Relaxed point defects in TaKN2 (Pna21)

Each is one defect in a periodic cell, named by the atoms that it adds and removes. Nearby atoms may have rearranged, and its site needn't be the most stable one. Unless it was free, the lattice is the bulk crystal's, which may come from another functional.

One interstitial He atom (HeK16N32Ta16), relaxed in r2SCAN with the lattice free:
65
Lattice="-6.0577 -8.195 -5.963 0.0122 16.3875 -0.0089 0.0274 0.0065 -11.9628" pbc="T T T"
N -5.864 -7.755 -16.145
N -5.941 0.417 -16.049
N -5.077 5.617 -15.366
N -5.159 -2.538 -15.063
K -3.311 0.962 -15.057
Ta -3.251 5.09 -14.997
K -3.296 9.183 -14.973
Ta -3.308 -3.077 -14.888
N -3.131 4.539 -13.15
N -5.88 7.702 -13.179
N -3.038 -3.595 -13.05
N -3.963 1.554 -12.294
N -0.918 2.469 -12.311
N -3.849 9.824 -12.183
N -0.825 10.734 -12.18
K -5.689 5.063 -12.051
Ta -5.671 -7.183 -11.973
K -5.724 -3.109 -12.021
K -2.657 -0.986 -12.001
Ta -2.742 3.032 -12.001
K -2.729 7.155 -12.046
Ta -5.79 1.032 -11.91
Ta -2.645 11.306 -11.883
N -5.921 -7.805 -10.167
N -2.886 3.601 -10.166
N -5.902 0.486 -10.067
N -2.83 11.858 -10.044
N -5.154 5.602 -9.278
N -2.138 6.576 -9.261
N -5.098 -2.493 -9.209
N -2.043 -1.544 -9.166
K -0.281 3.067 -9.105
K -3.299 9.184 -9.063
K -3.324 1.013 -9.041
Ta -3.318 5.068 -8.982
K -0.251 11.252 -9.017
Ta -0.161 15.332 -9.027
Ta -3.267 -3.03 -8.888
Ta -0.325 7.145 -8.901
N -3.155 4.472 -7.156
N -0.235 7.74 -7.072
N -3.126 -3.568 -7.044
N -0.89 2.43 -6.362
N -3.94 9.808 -6.351
K -2.368 -0.92 -6.158
N -3.919 1.496 -6.216
N -0.913 10.744 -6.194
K -5.83 -3.155 -6.094
K -5.72 5.071 -6.113
K -2.789 7.147 -6.067
Ta -5.757 -7.184 -6.014
Ta -2.707 2.995 -5.991
Ta -5.77 0.993 -5.917
Ta -2.752 11.283 -5.936
He -4.395 -1.447 -5.281
N -2.802 3.584 -4.158
N -2.998 11.779 -4.084
N -2.125 -1.613 -3.314
N -2.092 6.585 -3.329
K -0.235 3.052 -3.101
Ta -0.282 7.171 -2.977
K -0.356 11.26 -3.045
Ta -0.275 15.306 -3.027
N -0.079 15.889 -1.201
N -0.21 7.743 -1.142
